Relaxed structures from a DFT study of an O vacancy near the interface of monoclinic HfO2(001) on amorphous SiO2

They can include metastable forms and reference structures, such as a clean host or a free molecule. Learned potentials proposed many of the starting structures, and made any amorphous part.

A periodic cell (Hf50O177Si39, charge +2), relaxed in HSE06:
266
Lattice="11.4649 0 0 0.1224 11.5557 0 0 0 26.6217" pbc="T T T"
O 0.757 4.019 0.03
O 10.599 1.813 0.127
O 1.435 6.633 0.118
O 8.084 8.816 0.105
O 3.562 11.259 0.112
O 6.296 4.127 0.292
O 9.76 5.201 0.394
O 2.92 2.267 0.521
O 0.734 9.218 0.507
O 5.561 7.065 0.584
O 7.529 0.161 0.693
Hf 3.685 6.687 0.814
Hf 5.753 11.329 0.868
Hf 10.117 8.957 0.989
Hf 7.91 4.405 1.249
Hf 0.888 2.157 1.256
Hf 9.216 0.715 1.435
Hf 4.858 3.185 1.455
Hf 2.519 9.996 1.534
Hf 0.251 5.514 1.573
Hf 6.934 7.892 1.659
O 1.326 0.249 1.777
O 8.412 2.605 1.828
O 3.769 4.908 1.799
O 6.014 9.638 1.932
O 10.745 7.271 1.966
O 5.561 1.402 2.379
O 7.843 6.095 2.407
O 10.23 10.609 2.403
O 0.996 3.714 2.54
O 3.378 8.257 2.484
O 10.923 1.666 2.744
O 8.725 8.583 2.707
O 4.016 10.895 2.727
O 6.404 3.945 2.82
O 1.725 6.192 2.825
O 10.387 5.032 3.148
O 3.634 2.811 3.222
O 1.37 9.678 3.247
O 8.241 0.491 3.303
O 5.948 7.477 3.422
Hf 7.243 2.223 3.723
Hf 2.696 4.574 3.726
Hf 9.588 6.895 3.703
Hf 0.432 11.487 3.668
Hf 4.93 9.265 3.751
Hf 4.04 1 4.053
Hf 1.841 7.867 4.122
Hf 8.74 10.224 4.122
Hf 10.935 3.296 4.167
Hf 6.382 5.62 4.188
O 2.02 0.728 4.413
O 8.937 2.986 4.517
O 4.396 5.313 4.509
O 6.726 9.942 4.478
O 11.298 7.507 4.551
O 5.929 1.268 5.036
O 10.62 10.512 5.043
O 1.375 3.598 5.099
O 8.283 5.892 5.08
O 3.707 8.204 5.126
O 11.233 1.427 5.34
O 4.443 10.676 5.327
O 6.681 3.732 5.388
O 2.139 6.037 5.408
O 9.029 8.342 5.364
O 3.66 2.011 5.896
O 10.56 4.371 5.923
O 1.425 8.933 5.891
O 8.341 11.255 5.918
O 6.018 6.572 6.023
Hf 1.654 1.709 6.308
Hf 10.916 8.597 6.349
Hf 6.335 10.933 6.308
Hf 8.547 4.03 6.358
Hf 3.989 6.328 6.39
Hf 9.954 0.395 6.726
Hf 5.368 2.733 6.74
Hf 3.15 9.631 6.741
Hf 0.822 5.045 6.801
Hf 7.748 7.338 6.79
O 9.03 2.22 7.147
O 6.761 9.106 7.112
O 2.189 11.422 7.052
O 4.421 4.515 7.159
O 11.362 6.835 7.234
O 10.921 10.254 7.641
O 6.245 1.027 7.661
O 1.689 3.329 7.715
O 8.602 5.642 7.741
O 4.036 7.943 7.748
O 4.82 10.503 7.929
O 0.147 1.263 7.962
O 7.065 3.6 7.994
O 2.485 5.897 8.037
O 9.39 8.177 8.031
O 8.855 0.063 8.51
O 4.309 2.417 8.544
O 2.032 9.281 8.487
O 11.182 4.686 8.605
O 6.694 7.025 8.662
Hf 7.94 1.851 8.918
Hf 5.69 8.795 8.95
Hf 1.118 11.089 8.897
Hf 3.345 4.195 8.989
Hf 10.251 6.496 9.07
Hf 4.71 0.583 9.301
Hf 0.172 2.878 9.392
Hf 7.115 5.199 9.429
Hf 9.379 9.814 9.375
Hf 2.491 7.546 9.464
O 2.72 0.251 9.692
O 7.393 9.546 9.739
O 9.655 2.412 9.898
O 5.105 4.896 9.861
O 0.528 7.105 9.929
O 11.255 10.137 10.213
O 6.587 0.858 10.264
O 2.028 3.187 10.324
O 8.979 5.352 10.349
O 4.427 7.742 10.383
O 7.349 3.292 10.534
O 5.139 10.238 10.52
O 0.482 0.995 10.566
O 2.832 5.608 10.634
O 9.683 7.924 10.728
O 4.318 1.617 11.089
O 2.104 8.857 11.09
O 8.958 10.982 11.132
O 11.25 3.873 11.261
O 6.721 6.145 11.487
Hf 2.323 1.239 11.559
Hf 9.211 3.639 11.595
Hf 4.707 5.947 11.613
Hf 7.046 10.508 11.613
Hf 0.087 8.296 11.707
Hf 10.611 0.024 11.839
Hf 6.119 2.237 11.8
Hf 3.833 9.503 11.901
Hf 1.533 4.623 12.045
Hf 8.357 7.077 12.412
O 7.496 8.812 12.386
O 2.978 11.156 12.376
O 4.995 3.902 12.456
O 1.423 6.904 12.558
O 10.989 9.881 12.714
O 9.602 1.683 12.837
O 7.176 0.718 12.902
O 2.534 2.94 12.892
O 9.305 5.019 13.047
O 3.971 7.754 13.003
O 7.592 3.12 13.052
O 5.417 10.578 13.095
O 0.64 0.685 13.19
O 3.259 5.434 13.245
O 10.422 7.146 13.217
Si 3.999 3.205 13.559
Si 2.68 6.921 13.572
O 4.745 1.681 13.654
Si 8.208 1.755 13.678
O 0.424 4.836 13.658
Si 10.536 5.638 13.921
Si 4.981 0.113 14.25
O 1.537 9.84 14.283
O 7.848 6.971 14.359
Si 0.746 11.292 14.487
O 4.034 3.778 15.029
O 2.243 7.415 15.055
O 10.712 11.025 15.104
O 3.867 11.124 15.096
O 8.107 1.761 15.305
O 6.077 0.29 15.416
O 10.273 5.433 15.508
Si 1.561 8.808 15.538
O 8.934 9.069 15.511
Si 8.037 7.73 15.746
O 1.428 0.4 15.751
O 11.496 8.677 16.016
Si 10.28 9.762 16.03
Si 6.806 1.436 16.267
Si 2.826 11.124 16.308
O 6.631 8.193 16.41
Si 4.508 3.624 16.545
O 5.886 2.758 16.56
O 2.434 9.584 16.671
O 8.713 6.833 16.948
Si 9.992 5.856 17.027
O 4.658 5.121 17.144
O 3.271 2.917 17.298
O 10.038 10.261 17.54
O 3.261 0.3 17.629
O 11.286 6.63 17.609
O 4.403 7.748 17.63
O 7.125 0.8 17.722
Si 5.868 8.464 17.778
Si 3.906 6.247 18.033
O 9.765 4.642 18.128
O 2.317 6.036 18.086
O 5.965 10.034 18.157
Si 2.842 1.722 18.271
O 1.276 1.734 18.629
Si 0.898 6.42 18.77
Si 6.857 11.224 18.824
O 6.507 7.722 19.111
Si 9.868 10.6 19.09
O 10.524 0.416 19.41
O 8.274 10.705 19.435
O 3.73 1.919 19.597
Si 10.4 4.372 19.61
O 4.448 6.047 19.564
O 1.141 7.771 19.6
Si 0.177 1.5 19.795
O 0.27 5.29 19.761
O 5.809 0.286 20.03
O 10.824 2.872 19.968
O 10.579 9.452 20
Si 5.797 6.707 20.098
O 1.682 10.175 20.425
Si 0.581 8.973 20.489
O 6.759 5.52 20.568
Si 4.561 1.086 20.671
O 9.268 4.704 20.754
O 0.98 1.044 21.153
O 3.498 0.157 21.493
Si 7.963 5.101 21.549
O 5.307 7.461 21.534
Si 2.029 11.313 21.535
O 5.193 2.297 21.604
O 0.509 8.486 22.04
O 7.223 3.896 22.442
O 8.253 6.375 22.517
Si 6.017 2.919 22.791
Si 4.988 6.587 22.783
O 3.684 5.753 22.989
O 1.632 10.651 22.985
Si 0.728 9.332 23.395
O 6.065 6.204 23.838
O 6.319 1.782 23.901
Si 7.611 6.811 23.938
O 4.774 3.577 24.036
O 10.756 9.743 23.981
O 7.301 8.333 24.245
O 10.273 0.674 24.342
O 2.055 4.245 24.295
O 11.353 2.945 24.423
Si 3.541 4.809 24.366
O 1.411 8.405 24.538
O 3.621 1.346 24.644
O 8.328 10.573 24.593
O 11.086 5.49 24.728
Si 9.888 10.777 24.843
Si 5.06 2.026 24.889
Si 0.606 4.251 25.046
O 8.428 6.039 25.066
Si 11.204 1.588 25.24
Si 7.38 9.524 25.385
O 1.237 1.04 25.706
O 3.851 5.596 25.67
Si 9.937 6.149 25.684
O 5.999 10.198 25.795
O 10.352 7.652 25.994
Si 2.849 1.032 26.053
Si 1.488 8.152 26.138
O 5.359 1.795 26.422
O 10.107 10.731 26.45
O 3.025 8.542 26.581

A periodic cell (Hf50O177Si39, charge +2), relaxed in HSE06:
266
Lattice="11.4649 0 0 0.1224 11.5557 0 0 0 26.6217" pbc="T T T"
O 0.607 4.051 0.048
O 2.936 8.595 0.031
O 10.552 1.8 0.117
O 7.99 8.814 0.098
O 3.5 11.291 0.104
O 1.286 6.684 0.163
O 6.216 4.157 0.3
O 2.819 2.291 0.468
O 9.681 5.251 0.473
O 0.644 9.267 0.511
O 7.478 0.215 0.643
O 5.484 7.048 0.687
Hf 5.705 11.374 0.798
Hf 3.59 6.752 0.921
Hf 10.046 8.989 0.992
Hf 0.829 2.199 1.246
Hf 7.82 4.445 1.265
Hf 9.155 0.753 1.426
Hf 4.798 3.193 1.45
Hf 2.454 10.054 1.549
Hf 0.186 5.553 1.592
Hf 6.866 7.937 1.684
O 1.259 0.289 1.774
O 8.354 2.643 1.82
O 3.681 4.895 1.765
O 5.936 9.689 1.913
O 10.679 7.312 1.981
O 5.514 1.417 2.378
O 7.782 6.128 2.447
O 10.172 10.651 2.393
O 0.95 3.746 2.545
O 3.329 8.313 2.529
O 10.866 1.707 2.743
O 8.666 8.625 2.712
O 3.936 10.932 2.748
O 6.343 3.974 2.826
O 1.713 6.237 2.811
O 3.581 2.828 3.221
O 10.358 5.079 3.196
O 8.185 0.522 3.291
O 1.304 9.712 3.258
O 5.911 7.532 3.466
Hf 7.195 2.254 3.72
Hf 2.654 4.595 3.717
Hf 9.538 6.935 3.716
Hf 0.381 11.527 3.666
Hf 4.881 9.313 3.756
Hf 4.001 1.024 4.051
Hf 1.803 7.905 4.134
Hf 8.7 10.261 4.118
Hf 10.895 3.324 4.171
Hf 6.347 5.655 4.195
O 1.976 0.756 4.414
O 8.895 3.013 4.513
O 4.357 5.351 4.489
O 6.688 9.988 4.471
O 11.262 7.537 4.555
O 5.895 1.296 5.041
O 10.581 10.537 5.042
O 1.342 3.621 5.102
O 8.252 5.916 5.105
O 3.675 8.233 5.144
O 11.195 1.45 5.339
O 4.41 10.705 5.337
O 6.644 3.759 5.388
O 2.101 6.06 5.404
O 8.992 8.368 5.365
O 3.627 2.032 5.899
O 10.53 4.376 5.944
O 1.394 8.957 5.904
O 8.311 11.281 5.921
O 5.986 6.582 6.039
Hf 1.625 1.726 6.302
Hf 10.885 8.613 6.348
Hf 6.31 10.95 6.308
Hf 8.515 4.045 6.359
Hf 3.957 6.346 6.385
Hf 9.931 0.41 6.723
Hf 5.344 2.744 6.735
Hf 3.129 9.647 6.747
Hf 0.798 5.058 6.798
Hf 7.725 7.346 6.796
O 9.002 2.229 7.14
O 4.393 4.525 7.146
O 6.74 9.117 7.106
O 2.169 11.439 7.051
O 11.34 6.848 7.23
O 10.902 10.268 7.643
O 6.229 1.039 7.663
O 1.673 3.343 7.717
O 8.59 5.649 7.759
O 4.02 7.952 7.757
O 4.805 10.513 7.931
O 0.129 1.277 7.956
O 7.045 3.613 7.993
O 2.469 5.909 8.031
O 9.375 8.187 8.027
O 8.845 0.075 8.515
O 4.298 2.426 8.544
O 2.022 9.294 8.494
O 11.174 4.7 8.612
O 6.686 7.034 8.669
Hf 7.93 1.863 8.911
Hf 5.684 8.804 8.946
Hf 1.11 11.105 8.89
Hf 3.338 4.204 8.979
Hf 10.247 6.508 9.067
Hf 4.711 0.591 9.299
Hf 0.172 2.887 9.385
Hf 7.113 5.205 9.432
Hf 9.383 9.824 9.367
Hf 2.497 7.553 9.455
O 2.72 0.253 9.689
O 7.397 9.545 9.733
O 9.652 2.429 9.882
O 5.105 4.9 9.853
O 0.533 7.111 9.919
O 11.262 10.138 10.208
O 6.595 0.854 10.261
O 2.035 3.185 10.321
O 8.977 5.376 10.379
O 4.432 7.743 10.383
O 7.352 3.296 10.533
O 5.146 10.237 10.518
O 0.483 0.998 10.56
O 2.838 5.609 10.625
O 9.693 7.929 10.72
O 4.328 1.616 11.088
O 2.115 8.854 11.092
O 8.972 10.966 11.137
O 11.259 3.874 11.255
O 6.724 6.136 11.489
Hf 2.331 1.228 11.551
Hf 9.224 3.635 11.589
Hf 4.716 5.942 11.608
Hf 7.062 10.483 11.609
Hf 0.111 8.283 11.698
Hf 10.63 0.004 11.834
Hf 6.134 2.221 11.797
Hf 3.847 9.491 11.899
Hf 1.558 4.606 12.029
Hf 8.394 7.053 12.375
O 7.516 8.784 12.378
O 3.008 11.154 12.374
O 5.016 3.885 12.459
O 1.45 6.894 12.555
O 11.022 9.866 12.714
O 9.629 1.668 12.815
O 7.197 0.695 12.893
O 2.554 2.921 12.885
O 7.613 3.096 13.05
O 3.995 7.737 12.997
O 9.338 4.985 13.064
O 5.44 10.547 13.094
O 0.672 0.674 13.177
O 3.283 5.414 13.244
O 10.461 7.117 13.179
O 4.775 1.654 13.647
Si 4.019 3.176 13.55
O 0.463 4.811 13.645
Si 2.706 6.902 13.568
Si 8.239 1.729 13.657
Si 10.579 5.62 13.905
Si 5.012 0.089 14.243
O 7.961 6.939 14.347
O 1.584 9.83 14.276
Si 0.788 11.281 14.472
O 4.041 3.713 15.036
O 2.282 7.399 15.053
O 10.75 11.012 15.078
O 3.904 11.107 15.104
O 8.167 1.713 15.286
O 6.119 0.254 15.403
O 10.377 5.439 15.503
Si 1.596 8.791 15.526
O 8.951 9.073 15.547
O 1.462 0.387 15.747
Si 8.129 7.678 15.742
O 11.522 8.647 15.974
Si 10.326 9.752 16.009
Si 6.87 1.388 16.245
Si 2.856 11.107 16.307
O 6.69 8.022 16.398
O 5.963 2.717 16.535
Si 4.591 3.588 16.526
O 2.454 9.568 16.673
Si 10.124 5.851 17.025
O 8.842 6.824 16.957
O 4.776 5.1 17.072
O 3.39 2.913 17.364
O 10.154 10.278 17.519
O 3.303 0.278 17.63
O 11.411 6.628 17.625
O 7.198 0.749 17.701
O 4.491 7.701 17.677
Si 5.982 8.352 17.779
Si 4.031 6.178 18.016
O 9.919 4.616 18.109
O 2.444 5.998 18.06
O 6.137 9.927 18.074
Si 2.943 1.701 18.301
O 1.383 1.758 18.678
Si 1.044 6.39 18.763
Si 6.982 11.122 18.763
O 6.607 7.627 19.133
Si 9.995 10.571 19.075
O 10.644 0.383 19.438
O 8.4 10.668 19.415
O 4.6 5.886 19.525
O 3.867 1.834 19.623
Si 10.566 4.359 19.587
O 1.276 7.717 19.635
O 0.473 5.207 19.72
Si 0.277 1.485 19.828
O 5.878 0.072 19.972
O 10.889 2.843 20.001
O 10.696 9.398 19.954
Si 5.9 6.597 20.115
O 1.775 10.142 20.439
Si 0.684 8.929 20.494
Si 4.68 0.908 20.627
O 6.892 5.444 20.634
O 9.486 4.844 20.72
O 1.091 1.021 21.177
O 3.602 0.078 21.511
O 5.544 2.041 21.518
Si 8.171 5.093 21.544
O 5.323 7.334 21.517
Si 2.114 11.27 21.56
O 0.556 8.475 22.048
O 7.637 3.665 22.285
Si 6.519 2.614 22.572
O 8.342 6.279 22.63
Si 4.936 6.486 22.772
O 3.564 5.818 23.043
O 1.689 10.625 23.001
Si 0.742 9.331 23.404
O 6.063 5.992 23.734
O 10.765 9.786 23.94
O 6.271 2.083 24.021
Si 7.531 6.717 23.974
O 7.137 8.233 24.249
O 10.157 0.685 24.336
O 1.845 4.464 24.341
O 11.262 2.95 24.426
O 4.423 3.77 24.484
Si 3.336 4.989 24.512
O 8.289 10.452 24.512
O 3.597 1.35 24.606
O 1.369 8.407 24.571
O 10.86 5.487 24.741
Si 9.831 10.754 24.815
Si 4.891 2.283 24.926
Si 0.426 4.295 25.068
Si 11.137 1.574 25.222
O 8.263 6.019 25.202
Si 7.301 9.469 25.351
O 1.174 1.015 25.637
O 3.622 5.988 25.67
Si 9.797 6.18 25.751
O 5.953 10.209 25.751
Si 2.79 1.045 25.997
O 10.219 7.69 25.992
Si 1.419 8.187 26.175
O 5.258 1.837 26.42
O 10.017 10.729 26.42

A periodic cell (Hf50O177Si39, charge +1, net moment 1 μB), relaxed in HSE06:
266
Lattice="11.4649 0 0 0.1224 11.5557 0 0 0 26.6217" pbc="T T T"
O 10.522 1.794 0.122
O 0.545 4.053 0.062
O 2.89 8.626 0.057
O 7.96 8.796 0.097
O 3.465 11.286 0.092
O 1.227 6.706 0.189
O 6.226 4.138 0.318
O 2.794 2.258 0.505
O 9.654 5.288 0.493
O 0.609 9.282 0.524
O 7.466 0.197 0.668
O 5.482 7.016 0.691
Hf 5.688 11.372 0.764
Hf 3.579 6.778 0.88
Hf 10.017 8.998 0.989
Hf 0.805 2.204 1.241
Hf 7.815 4.453 1.28
Hf 9.138 0.756 1.429
Hf 4.771 3.198 1.417
Hf 2.423 10.066 1.55
Hf 0.155 5.566 1.594
O 3.639 4.906 1.718
Hf 6.844 7.944 1.681
O 1.215 0.286 1.778
O 8.339 2.647 1.834
O 5.894 9.681 1.909
O 10.647 7.326 1.998
O 5.494 1.432 2.388
O 10.149 10.658 2.403
O 0.926 3.751 2.547
O 7.762 6.138 2.468
O 3.304 8.317 2.535
O 10.843 1.716 2.749
O 8.634 8.637 2.719
O 6.32 3.987 2.833
O 1.674 6.24 2.831
O 3.906 10.943 2.751
O 3.568 2.846 3.214
O 10.327 5.084 3.205
O 8.168 0.531 3.306
O 1.282 9.718 3.274
O 5.889 7.539 3.473
Hf 7.165 2.261 3.712
Hf 2.631 4.602 3.702
Hf 9.512 6.943 3.717
Hf 4.854 9.317 3.747
Hf 0.358 11.532 3.665
Hf 3.986 1.036 4.035
Hf 1.783 7.907 4.132
Hf 8.678 10.269 4.116
Hf 10.873 3.33 4.165
Hf 6.327 5.662 4.19
O 1.956 0.774 4.404
O 8.872 3.02 4.517
O 4.333 5.362 4.482
O 6.665 9.995 4.468
O 11.239 7.537 4.565
O 5.874 1.296 5.045
O 10.559 10.538 5.049
O 1.323 3.626 5.099
O 8.23 5.916 5.117
O 3.654 8.233 5.148
O 11.174 1.452 5.34
O 4.386 10.706 5.336
O 6.621 3.76 5.392
O 2.082 6.062 5.414
O 8.969 8.368 5.372
O 3.609 2.037 5.894
O 1.375 8.952 5.913
O 8.29 11.277 5.93
O 10.512 4.375 5.951
O 5.966 6.581 6.046
Hf 1.608 1.728 6.29
Hf 10.867 8.608 6.347
Hf 6.288 10.948 6.301
Hf 8.496 4.045 6.356
Hf 3.938 6.345 6.381
Hf 9.913 0.407 6.718
Hf 5.326 2.741 6.728
Hf 3.113 9.644 6.742
Hf 0.782 5.057 6.794
Hf 7.708 7.339 6.797
O 2.145 11.434 7.039
O 8.983 2.226 7.139
O 4.376 4.524 7.146
O 6.722 9.112 7.106
O 11.324 6.846 7.239
O 10.885 10.265 7.645
O 6.213 1.037 7.663
O 1.656 3.343 7.711
O 8.575 5.646 7.768
O 4.005 7.949 7.76
O 0.111 1.277 7.95
O 4.789 10.509 7.926
O 7.03 3.612 7.996
O 2.455 5.906 8.039
O 9.36 8.181 8.034
O 8.834 0.072 8.519
O 4.281 2.422 8.538
O 2.011 9.291 8.5
O 11.158 4.698 8.616
O 6.669 7.026 8.677
Hf 7.918 1.861 8.908
Hf 5.67 8.798 8.941
Hf 1.092 11.101 8.878
Hf 3.326 4.2 8.978
Hf 10.233 6.502 9.073
Hf 4.703 0.587 9.289
Hf 0.158 2.884 9.377
Hf 7.101 5.199 9.437
Hf 9.376 9.82 9.363
Hf 2.485 7.548 9.456
O 2.708 0.249 9.668
O 7.389 9.531 9.731
O 9.639 2.427 9.882
O 5.094 4.891 9.863
O 0.524 7.099 9.928
O 11.254 10.126 10.206
O 6.587 0.841 10.258
O 2.017 3.178 10.306
O 8.963 5.365 10.387
O 4.422 7.734 10.387
O 0.466 0.986 10.543
O 7.339 3.288 10.532
O 5.136 10.228 10.51
O 2.828 5.599 10.636
O 9.686 7.911 10.736
O 4.317 1.618 11.069
O 2.106 8.837 11.101
O 8.965 10.954 11.135
O 11.248 3.869 11.256
Hf 2.317 1.211 11.525
O 6.714 6.123 11.517
Hf 9.214 3.631 11.59
Hf 4.705 5.928 11.623
Hf 7.057 10.466 11.601
Hf 0.102 8.262 11.709
Hf 6.128 2.203 11.791
Hf 10.747 11.543 11.828
Hf 3.845 9.472 11.894
Hf 1.545 4.597 12.033
Hf 8.389 7.043 12.408
O 7.516 8.771 12.383
O 3.016 11.143 12.351
O 5.003 3.862 12.474
O 1.444 6.882 12.572
O 11.013 9.852 12.715
O 9.628 1.653 12.808
O 2.534 2.895 12.845
O 7.196 0.678 12.887
O 7.608 3.078 13.043
O 3.992 7.719 12.998
O 0.685 0.666 13.145
O 9.329 4.966 13.086
O 5.453 10.517 13.082
O 10.459 7.093 13.197
O 3.275 5.402 13.262
Si 3.994 3.114 13.526
O 4.776 1.61 13.606
Si 2.702 6.892 13.582
Si 8.238 1.713 13.651
O 0.455 4.791 13.653
Si 10.572 5.597 13.933
Si 5.032 0.06 14.23
O 1.592 9.835 14.269
O 7.996 6.956 14.39
Si 0.815 11.295 14.456
O 3.907 3.561 15.029
O 2.288 7.415 15.062
O 10.781 11.045 15.07
O 3.923 11.057 15.071
O 8.174 1.7 15.277
O 6.123 0.253 15.397
O 10.381 5.407 15.534
Si 1.607 8.811 15.534
O 8.976 9.121 15.532
O 1.508 0.419 15.703
Si 8.191 7.712 15.779
O 11.533 8.676 15.982
Si 10.347 9.795 16.011
Si 6.869 1.398 16.237
Si 2.889 11.131 16.284
O 5.965 2.741 16.461
Si 4.583 3.602 16.471
O 6.772 8.041 16.472
O 2.458 9.605 16.675
O 4.77 5.174 16.79
O 8.967 6.9 16.983
Si 10.209 5.875 17.061
O 3.458 3.003 17.455
O 10.178 10.331 17.513
O 3.373 0.347 17.556
O 0.096 6.601 17.575
O 7.19 0.793 17.704
O 4.562 7.727 17.68
Si 6.041 8.392 17.841
Si 4.162 6.171 17.91
O 2.582 6.029 18.082
O 6.171 9.974 18.093
O 9.984 4.704 18.208
Si 2.989 1.729 18.304
O 1.419 1.739 18.641
Si 1.17 6.407 18.749
Si 7.003 11.174 18.793
Si 10.029 10.609 19.077
O 6.627 7.694 19.21
O 4.899 5.669 19.271
O 10.684 0.413 19.443
O 8.436 10.717 19.411
O 3.862 1.805 19.644
O 1.324 7.751 19.611
Si 10.702 4.41 19.655
O 0.642 5.21 19.702
Si 0.337 1.499 19.823
O 10.743 9.425 19.929
O 5.91 0.114 20.002
O 10.982 2.87 19.994
Si 6.11 6.408 20.009
O 7.325 5.396 20.276
O 1.824 10.161 20.445
Si 0.729 8.953 20.483
Si 4.723 0.957 20.68
O 9.782 4.915 20.905
O 1.151 1.038 21.168
O 5.529 2.126 21.505
Si 8.327 5.1 21.503
O 5.472 6.728 21.496
O 3.648 0.095 21.555
Si 2.167 11.286 21.573
O 0.574 8.496 22.034
O 7.718 3.704 22.18
Si 6.272 3.096 22.493
Si 5.13 5.675 22.634
O 8.248 6.298 22.599
O 3.633 5.412 23.022
O 1.695 10.643 23.005
Si 0.745 9.349 23.397
O 6.065 5.812 23.906
O 10.76 9.803 23.92
O 6.088 2.503 23.964
Si 7.45 6.67 23.976
O 10.121 0.681 24.342
O 7.068 8.193 24.25
O 11.215 2.954 24.434
O 1.745 4.559 24.374
O 8.272 10.4 24.504
O 3.584 1.388 24.616
Si 3.242 5.047 24.596
O 1.337 8.428 24.582
O 10.785 5.494 24.747
Si 9.805 10.741 24.804
Si 4.836 2.369 24.993
O 4.185 3.829 25.082
Si 0.348 4.309 25.081
Si 11.099 1.574 25.221
O 8.241 6.052 25.219
Si 7.267 9.422 25.327
O 1.145 1.033 25.639
O 3.486 6.242 25.576
Si 9.756 6.213 25.761
O 5.942 10.197 25.755
Si 2.765 1.048 25.989
O 10.211 7.715 25.999
Si 1.382 8.2 26.18
O 5.276 1.786 26.429
O 9.988 10.726 26.414
